Relaxed crystal structures

SrCuO (P-6m2), relaxed in r2SCAN:
{"group": "P-6m2", "cell": {"a": 4.195, "c": 11.263}, "sites": [["Sr", "1a", 0, 0, 0], ["Sr", "2h", "1/3", "2/3", 0.231], ["Cu", "1d", "1/3", "2/3", 0.5], ["Cu", "2g", 0, 0, 0.4011], ["O", "1c", "1/3", "2/3", 0], ["O", "2g", 0, 0, 0.2252]]}

SrCuO (P4/nmm), relaxed in r2SCAN:
{"group": "P4/nmm", "origin": 2, "cell": {"a": 3.612, "c": 21.501}, "sites": [["Cu", "2a", 0.75, 0.25, 0], ["Cu", "2c", 0.25, 0.25, 0.094], ["Cu", "2c", 0.75, 0.75, 0.0716], ["O", "2c", 0.25, 0.25, 0.1997], ["Sr", "2c", 0.75, 0.75, 0.1997], ["Sr", "2c", 0.25, 0.25, 0.3189], ["O", "2c", 0.75, 0.75, 0.3192], ["O", "2c", 0.25, 0.25, 0.4397], ["Sr", "2c", 0.75, 0.75, 0.4397]]}

SrCuO (Cmcm), relaxed in r2SCAN:
{"group": "Cmcm", "cell": {"a": 3.647, "b": 42.888, "c": 3.64}, "sites": [["Cu", "4c", 0, 0.0199, 0.25], ["Cu", "4c", 0.5, 0.0203, 0.75], ["Cu", "4c", 0, 0.057, 0.75], ["O", "4c", 0, 0.1021, 0.75], ["Sr", "4c", 0.5, 0.0983, 0.25], ["Sr", "4c", 0, 0.1599, 0.75], ["O", "4c", 0.5, 0.1592, 0.25], ["O", "4c", 0, 0.2201, 0.75], ["Sr", "4c", 0.5, 0.2199, 0.25]]}

SrCuO (P4/nmm), relaxed in r2SCAN:
{"group": "P4/nmm", "origin": 2, "cell": {"a": 3.645, "c": 22.26}, "sites": [["Cu", "2a", 0.75, 0.25, 0], ["Cu", "2c", 0.25, 0.25, 0.0724], ["O", "2c", 0.25, 0.25, 0.162], ["Sr", "2c", 0.75, 0.75, 0.1499], ["Sr", "2c", 0.25, 0.25, 0.2708], ["O", "2c", 0.75, 0.75, 0.2715], ["Cu", "2c", 0.75, 0.75, 0.3571], ["O", "2c", 0.75, 0.75, 0.4438], ["Sr", "2c", 0.25, 0.25, 0.4416]]}

SrCuO (Cmcm), relaxed in r2SCAN:
{"group": "Cmcm", "cell": {"a": 3.636, "b": 181.288, "c": 3.639}, "sites": [["Cu", "4c", 0, 0.0048, 0.25], ["Cu", "4c", 0.5, 0.0048, 0.75], ["Cu", "4c", 0, 0.0144, 0.75], ["Cu", "4c", 0.5, 0.0144, 0.25], ["Cu", "4c", 0, 0.024, 0.25], ["Cu", "4c", 0.5, 0.024, 0.75], ["Cu", "4c", 0, 0.0336, 0.75], ["Cu", "4c", 0.5, 0.0336, 0.25], ["Cu", "4c", 0, 0.0433, 0.25], ["Cu", "4c", 0.5, 0.0432, 0.75], ["Cu", "4c", 0, 0.0528, 0.75], ["Cu", "4c", 0.5, 0.0528, 0.25], ["Cu", "4c", 0, 0.0617, 0.25], ["O", "4c", 0, 0.0724, 0.25], ["Sr", "4c", 0.5, 0.0715, 0.75], ["Sr", "4c", 0, 0.0861, 0.25], ["O", "4c", 0.5, 0.0859, 0.75], ["O", "4c", 0, 0.1003, 0.25], ["Sr", "4c", 0.5, 0.1003, 0.75], ["Sr", "4c", 0, 0.1146, 0.25], ["O", "4c", 0.5, 0.1146, 0.75], ["O", "4c", 0, 0.1288, 0.25], ["Sr", "4c", 0.5, 0.1288, 0.75], ["Sr", "4c", 0, 0.1431, 0.25], ["O", "4c", 0.5, 0.1431, 0.75], ["O", "4c", 0, 0.1573, 0.25], ["Sr", "4c", 0.5, 0.1573, 0.75], ["Sr", "4c", 0, 0.1716, 0.25], ["O", "4c", 0.5, 0.1716, 0.75], ["O", "4c", 0, 0.1859, 0.25], ["Sr", "4c", 0.5, 0.1859, 0.75], ["Sr", "4c", 0, 0.2001, 0.25], ["O", "4c", 0.5, 0.2001, 0.75], ["O", "4c", 0, 0.2144, 0.25], ["Sr", "4c", 0.5, 0.2144, 0.75], ["Sr", "4c", 0, 0.2286, 0.25], ["O", "4c", 0.5, 0.2286, 0.75], ["O", "4c", 0, 0.2429, 0.25], ["Sr", "4c", 0.5, 0.2429, 0.75]]}

SrCuO (P4/nmm), relaxed in r2SCAN:
{"group": "P4/nmm", "origin": 2, "cell": {"a": 3.586, "c": 22.679}, "sites": [["Cu", "2c", 0.25, 0.25, -0.0005], ["Cu", "4f", 0.75, 0.25, 0.0768], ["O", "2c", 0.25, 0.25, 0.2173], ["Sr", "2c", 0.75, 0.75, 0.2128], ["Sr", "2c", 0.25, 0.25, 0.3278], ["O", "2c", 0.75, 0.75, 0.3268], ["O", "2c", 0.25, 0.25, 0.443], ["Sr", "2c", 0.75, 0.75, 0.4425]]}

SrCuO (P4/nmm), relaxed in r2SCAN:
{"group": "P4/nmm", "origin": 2, "cell": {"a": 3.635, "c": 42.314}, "sites": [["Sr", "2c", 0.25, 0.25, 0.1629], ["Sr", "2c", 0.25, 0.25, 0.2862], ["Sr", "2c", 0.25, 0.25, 0.4084], ["Sr", "2c", 0.25, 0.25, 0.5305], ["Sr", "2c", 0.25, 0.25, 0.6527], ["Sr", "2c", 0.25, 0.25, 0.7747], ["Cu", "2a", 0.75, 0.25, 0], ["Cu", "2c", 0.25, 0.25, 0.041], ["Cu", "2c", 0.25, 0.25, 0.8795], ["Cu", "2c", 0.25, 0.25, 0.9587], ["Cu", "4f", 0.75, 0.25, 0.0824], ["O", "2c", 0.25, 0.25, 0.2246], ["O", "2c", 0.25, 0.25, 0.3472], ["O", "2c", 0.25, 0.25, 0.4695], ["O", "2c", 0.25, 0.25, 0.5916], ["O", "2c", 0.25, 0.25, 0.7137], ["O", "2c", 0.25, 0.25, 0.8335]]}
